Relaxed structures: P42/mnm GeO2(100) on Aea2 Si2CN4(100)

5 cells of GeO2(100) on 2 of Si2CN4(100), with [012] along [011]; the film is strained by +4.6% and +1.8% in the plane and −3.0% along its normal. The learned potential PET-MAD placed the film on the substrate, for up to three pairs of terminations. DFT then relaxed up to 6 Å on each side of the interface, with the rest of the substrate held and the rest of the film rigid, and the same atoms of each slab alone.

The strained slab of P42/mnm GeO2(100) alone (40 Ge and 80 O atoms), relaxed in r2SCAN+rVV10:
120
Lattice="-2.4176 6.9684 0 -9.6703 0 0 0 0 30.24" pbc="T T F"
O -2.341 0.978 6.704
O -6.693 2.372 6.698
O -1.37 3.764 6.699
O -5.721 5.155 6.699
O -10.078 6.556 6.702
Ge -7.633 1.12 7.665
Ge -2.313 2.513 7.661
Ge -6.661 3.905 7.665
Ge -11.014 5.298 7.661
Ge -5.694 6.689 7.663
O -3.883 1.331 8.464
O -8.235 2.729 8.463
O -2.921 4.123 8.461
O -7.269 5.514 8.464
O -11.623 6.904 8.462
O -6.426 0.629 8.949
O -9.811 4.812 8.949
O -1.111 2.028 8.951
O -5.457 3.416 8.954
O -4.489 6.206 8.953
Ge -0.751 0.337 9.8
Ge -5.104 1.725 9.801
Ge -9.454 3.122 9.8
Ge -4.137 4.515 9.801
Ge -8.487 5.909 9.801
O -4.795 0.071 10.668
O -9.146 1.466 10.666
O -3.83 2.859 10.666
O -8.178 4.253 10.665
O -2.86 5.648 10.663
O -2.131 0.78 11.052
O -6.483 2.173 11.052
O -10.832 3.566 11.056
O -5.514 4.961 11.052
O -9.867 6.352 11.054
Ge -7.769 1.031 11.921
Ge -2.45 2.425 11.921
Ge -6.802 3.819 11.921
Ge -11.154 5.212 11.921
Ge -5.835 6.606 11.921
O -3.736 1.292 12.79
O -8.088 2.686 12.79
O -2.769 4.08 12.79
O -7.121 5.473 12.79
O -11.472 6.867 12.79
O -6.396 0.596 13.186
O -1.077 1.99 13.186
O -5.429 3.383 13.186
O -9.78 4.777 13.186
O -4.461 6.171 13.186
Ge -0.758 0.333 14.053
Ge -5.11 1.727 14.053
Ge -9.461 3.121 14.053
Ge -4.143 4.514 14.053
Ge -8.494 5.908 14.053
O -4.79 0.073 14.922
O -9.142 1.467 14.922
O -3.823 2.861 14.922
O -8.175 4.255 14.922
O -2.856 5.648 14.922
O -2.131 0.771 15.319
O -6.483 2.165 15.319
O -10.834 3.559 15.319
O -5.516 4.952 15.319
O -9.867 6.346 15.319
Ge -7.769 1.031 16.186
Ge -2.45 2.425 16.186
Ge -6.802 3.819 16.186
Ge -11.154 5.212 16.186
Ge -5.835 6.606 16.186
O -3.736 1.292 17.055
O -8.088 2.686 17.055
O -2.769 4.08 17.055
O -7.121 5.473 17.055
O -11.472 6.867 17.055
O -6.396 0.596 17.451
O -1.077 1.99 17.451
O -5.429 3.383 17.451
O -9.78 4.777 17.451
O -4.461 6.171 17.451
Ge -0.758 0.333 18.319
Ge -5.11 1.727 18.319
Ge -9.461 3.121 18.319
Ge -4.143 4.514 18.319
Ge -8.494 5.908 18.319
O -4.794 0.083 19.192
O -9.146 1.476 19.192
O -3.827 2.87 19.192
O -8.178 4.263 19.192
O -2.86 5.657 19.192
O -2.137 0.775 19.581
O -6.489 2.169 19.581
O -10.841 3.563 19.581
O -5.522 4.956 19.581
O -9.873 6.35 19.581
Ge -7.763 1.033 20.448
Ge -2.445 2.427 20.448
Ge -6.797 3.821 20.448
Ge -11.148 5.214 20.448
Ge -5.83 6.608 20.448
O -3.771 1.324 21.297
O -8.123 2.717 21.297
O -2.804 4.111 21.297
O -7.155 5.505 21.297
O -11.507 6.898 21.297
O -6.54 0.638 21.787
O -1.221 2.032 21.787
O -5.573 3.425 21.787
O -9.924 4.819 21.787
O -4.606 6.213 21.787
Ge -0.637 0.39 22.586
Ge -4.989 1.784 22.586
Ge -9.341 3.177 22.586
Ge -4.022 4.571 22.586
Ge -8.373 5.965 22.586
O -5.016 0.248 23.553
O -9.367 1.641 23.553
O -4.049 3.035 23.553
O -8.4 4.429 23.553
O -3.082 5.822 23.553
